Relaxed point defects in CdPbP12Sb2 (Pnma)

Each is one defect in a periodic cell, named by the atoms that it adds and removes. Nearby atoms may have rearranged, and its site needn't be the most stable one. Unless it was free, the lattice is the bulk crystal's, which may come from another functional.

One interstitial H atom (Cd4HP48Pb4Sb8, charge +1), loosely relaxed in r2SCAN:
65
Lattice="0 10.0467 0 0 0 11.4854 13.5349 0 0" pbc="T T T"
Cd 10.994 7.55 0.42
Pb 2.261 7.598 0.929
P 7.783 5.836 1.048
P 7.774 9.241 1.04
P 7.8 2.522 1.12
Sb 1.991 4.518 1.4
Sb 1.98 0.545 1.508
P 9.08 0.837 1.761
P 9.089 4.196 1.773
P 13.033 0.808 1.9
P 13.043 4.212 1.876
P 8.937 7.543 1.875
P 13.12 7.562 1.957
P 5.924 5.859 2.401
P 5.916 9.234 2.395
P 5.981 2.528 2.466
P 12.779 2.524 3.294
P 12.709 5.862 3.327
P 12.705 9.225 3.369
P 2.327 7.64 3.807
P 6.373 7.552 3.768
P 6.246 0.822 3.86
P 2.448 4.104 3.867
P 6.256 4.232 3.868
P 2.35 0.826 3.998
Sb 8.724 0.533 4.248
Sb 8.734 4.514 4.26
P 1.201 5.842 4.341
P 1.071 2.521 4.623
Pb 9.04 7.554 4.691
P 1.034 9.227 4.709
Cd 4.357 7.526 5.381
H 1.043 5.84 5.758
Cd 9.255 2.516 6.137
P 12.543 0.796 6.804
Pb 4.529 2.491 6.814
P 12.496 4.221 6.845
P 12.49 7.497 6.914
Sb 4.794 5.528 7.265
Sb 4.806 9.515 7.274
P 11.215 9.206 7.504
P 11.336 2.488 7.597
P 7.28 5.818 7.635
P 11.174 5.844 7.563
P 7.29 9.233 7.647
P 7.199 2.499 7.731
P 0.845 0.821 8.178
P 0.809 4.193 8.215
P 0.761 7.502 8.27
P 7.561 7.523 9.034
P 7.628 0.818 9.113
P 7.618 4.194 9.104
P 0.369 2.489 9.566
P 4.606 2.507 9.626
P 0.502 9.234 9.643
P 0.464 5.815 9.682
P 4.452 5.859 9.753
P 4.466 9.211 9.762
Sb 11.513 5.533 10.047
Sb 11.554 9.509 9.993
Pb 11.172 2.486 10.405
P 5.753 7.528 10.393
P 5.77 0.815 10.47
P 5.759 4.21 10.462
Cd 2.514 2.473 11.032

One interstitial H atom (Cd4HP48Pb4Sb8, charge -1), loosely relaxed in r2SCAN:
65
Lattice="0 10.0467 0 0 0 11.4854 13.5349 0 0" pbc="T T T"
Cd 11.091 7.556 0.388
P 7.804 5.833 1.026
P 7.805 9.239 1.037
P 7.859 2.506 1.091
Pb 2.382 7.486 1.315
Sb 1.922 0.488 1.459
Sb 1.943 4.472 1.511
P 9.135 4.197 1.723
P 9.132 0.823 1.75
P 8.983 7.534 1.826
P 13 0.815 1.896
P 13.011 4.182 1.949
P 13.124 7.496 1.99
P 6.049 2.519 2.433
P 5.95 5.853 2.388
P 5.935 9.222 2.382
P 12.841 2.487 3.346
H 3.547 2.779 3.269
P 12.645 9.201 3.332
P 12.624 5.859 3.4
P 6.273 0.814 3.838
P 2.726 3.824 3.84
P 6.311 4.222 3.843
P 6.36 7.543 3.775
P 2.309 0.687 3.967
P 2.012 7.429 4.063
Sb 8.751 0.531 4.235
Sb 8.792 4.499 4.212
P 1.194 2.459 4.628
Pb 9.104 7.53 4.628
P 0.928 9.217 4.715
P 0.77 5.818 4.836
Cd 4.21 7.505 5.296
Cd 9.251 2.523 6.147
P 12.485 4.252 6.72
P 12.446 0.851 6.777
Pb 4.425 2.5 6.805
P 12.444 7.614 6.786
Sb 4.776 5.54 7.225
Sb 4.767 9.493 7.212
P 11.191 5.909 7.44
P 11.16 9.267 7.548
P 11.313 2.567 7.613
P 7.257 5.81 7.585
P 7.249 9.23 7.585
P 7.136 2.496 7.669
P 0.834 4.246 8.032
P 0.813 0.868 8.06
P 0.757 7.592 8.1
P 7.582 0.816 9.05
P 7.582 4.179 9.05
P 7.523 7.522 8.979
P 0.431 2.567 9.433
P 0.542 5.885 9.498
P 0.55 9.281 9.533
P 4.541 2.503 9.61
P 4.419 5.846 9.712
P 4.415 9.2 9.702
Sb 11.601 5.618 9.917
Sb 11.616 9.573 10.022
P 5.714 7.525 10.337
P 5.723 0.802 10.405
Pb 11.343 2.585 10.438
P 5.73 4.199 10.408
Cd 2.45 2.539 11.08

One interstitial H atom (Cd4HP48Pb4Sb8, atomic moments summing to 0.4 μB), loosely relaxed in r2SCAN:
65
Lattice="0 10.0467 0 0 0 11.4854 13.5349 0 0" pbc="T T T"
Cd 11.007 7.568 0.414
Pb 2.191 7.59 0.901
P 7.782 9.231 1.045
P 7.797 2.514 1.121
P 7.791 5.831 1.055
Sb 1.99 4.553 1.396
Sb 2.017 0.553 1.552
P 9.087 0.83 1.756
P 9.097 4.185 1.766
P 13.054 0.834 1.905
P 13.032 4.219 1.901
P 8.955 7.535 1.874
P 13.088 7.568 1.954
P 5.933 5.851 2.41
P 5.924 9.227 2.403
P 5.982 2.523 2.477
P 12.76 2.524 3.317
P 12.672 5.88 3.33
P 12.683 9.245 3.352
P 6.379 7.545 3.778
P 2.307 7.63 3.794
P 6.26 0.814 3.866
P 2.469 4.068 3.881
P 6.27 4.226 3.878
P 2.303 0.819 4.066
Sb 8.746 0.534 4.247
Sb 8.758 4.507 4.257
P 1.213 5.811 4.345
P 1.048 2.535 4.679
Pb 9.058 7.551 4.683
P 0.996 9.199 4.726
Cd 4.328 7.525 5.356
H 1.072 5.846 5.769
Cd 9.263 2.514 6.151
P 12.576 0.813 6.774
Pb 4.492 2.495 6.834
P 12.508 4.241 6.828
P 12.483 7.502 6.889
Sb 4.776 5.534 7.264
Sb 4.802 9.512 7.261
P 11.224 9.236 7.459
P 11.359 2.496 7.583
P 7.265 5.815 7.64
P 11.18 5.857 7.577
P 7.184 2.497 7.729
P 7.284 9.229 7.652
P 0.856 0.817 8.181
P 0.821 4.197 8.166
P 0.766 7.502 8.212
P 7.553 7.518 9.04
P 7.618 0.818 9.116
P 7.61 4.19 9.105
P 0.393 2.491 9.559
P 4.586 2.503 9.643
P 0.51 5.82 9.641
P 0.493 9.218 9.632
P 4.445 5.85 9.756
P 4.455 9.207 9.752
Sb 11.542 9.511 9.97
Sb 11.567 5.541 10.057
Pb 11.223 2.489 10.401
P 5.741 7.525 10.392
P 5.759 0.808 10.47
P 5.754 4.204 10.465
Cd 2.49 2.487 11.068
